Relaxed crystal structures

Gd2Re2B2C (C2/m), relaxed in r2SCAN:
{"group": "C2/m", "cell": {"a": 10.908, "b": 3.608, "c": 6.736, "beta": 125.13}, "sites": [["Gd", "4i", 0.427, 0, 0.6717], ["Re", "4i", 0.2037, 0, 0.0926], ["B", "4i", 0.1738, 0, 0.7346], ["C", "2a", 0, 0, 0]]}

Be2B2C (R-3m), relaxed in r2SCAN:
{"group": "R-3m", "cell": {"a": 2.981, "c": 12.861}, "sites": [["Be", "6c", 0, 0, 0.3882], ["B", "6c", 0, 0, 0.1495], ["C", "3a", 0, 0, 0]]}

Be2BC (P-3m1), relaxed in r2SCAN:
{"group": "P-3m1", "cell": {"a": 3.025, "c": 6.618}, "sites": [["B", "2d", "1/3", "2/3", 0.0388], ["C", "2d", "1/3", "2/3", 0.3131], ["Be", "2c", 0, 0, 0.2029], ["Be", "2d", "1/3", "2/3", 0.5937]]}

Re3B2C (P3m1), relaxed in r2SCAN:
{"group": "P3m1", "cell": {"a": 2.871, "c": 8.65}, "sites": [["Re", "1b", "1/3", "2/3", 0], ["C", "1c", "2/3", "1/3", 0.156], ["Re", "1b", "1/3", "2/3", 0.3229], ["B", "1c", "2/3", "1/3", 0.4936], ["B", "1b", "1/3", "2/3", 0.5786], ["Re", "1c", "2/3", "1/3", 0.7513]]}

LuNi2B2C (I4/mmm), relaxed in r2SCAN:
{"group": "I4/mmm", "cell": {"a": 3.441, "c": 10.542}, "sites": [["Lu", "2a", 0, 0, 0], ["Ni", "4d", 0, 0.5, 0.25], ["B", "4e", 0, 0, 0.3589], ["C", "2b", 0, 0, 0.5]]}

MoRe2B4C (P3m1), relaxed in r2SCAN:
{"group": "P3m1", "cell": {"a": 2.899, "c": 10.334}, "sites": [["Mo", "1b", "1/3", "2/3", 0], ["C", "1c", "2/3", "1/3", 0.1416], ["Re", "1b", "1/3", "2/3", 0.2736], ["B", "1c", "2/3", "1/3", 0.4184], ["B", "1b", "1/3", "2/3", 0.4886], ["Re", "1c", "2/3", "1/3", 0.6336], ["B", "1b", "1/3", "2/3", 0.7832], ["B", "1c", "2/3", "1/3", 0.8483]]}

Re3B4C (P-6m2), relaxed in r2SCAN:
{"group": "P-6m2", "cell": {"a": 2.896, "c": 10.223}, "sites": [["C", "1e", "2/3", "1/3", 0], ["Re", "2h", "1/3", "2/3", 0.1372], ["B", "2i", "2/3", "1/3", 0.2817], ["B", "2h", "1/3", "2/3", 0.3529], ["Re", "1f", "2/3", "1/3", 0.5]]}

UBC (Cmcm), relaxed in r2SCAN:
{"group": "Cmcm", "cell": {"a": 3.664, "b": 11.99, "c": 3.319}, "sites": [["U", "4c", 0, 0.1386, 0.25], ["B", "4c", 0, 0.4649, 0.25], ["C", "4c", 0, 0.3339, 0.25]]}

Re2TcB4C (P-6m2), relaxed in r2SCAN:
{"group": "P-6m2", "cell": {"a": 2.892, "c": 10.207}, "sites": [["C", "1e", "2/3", "1/3", 0], ["Re", "2h", "1/3", "2/3", 0.1375], ["B", "2i", "2/3", "1/3", 0.2823], ["B", "2h", "1/3", "2/3", 0.3534], ["Tc", "1f", "2/3", "1/3", 0.5]]}

Re3B4C (P63/mmc), relaxed in r2SCAN:
{"group": "P6_3/mmc", "cell": {"a": 2.906, "c": 20.296}, "sites": [["C", "2a", 0, 0, 0], ["Re", "4f", "1/3", "2/3", 0.0679], ["B", "4e", 0, 0, 0.1401], ["B", "4f", "1/3", "2/3", 0.1759], ["Re", "2b", 0, 0, 0.25]]}
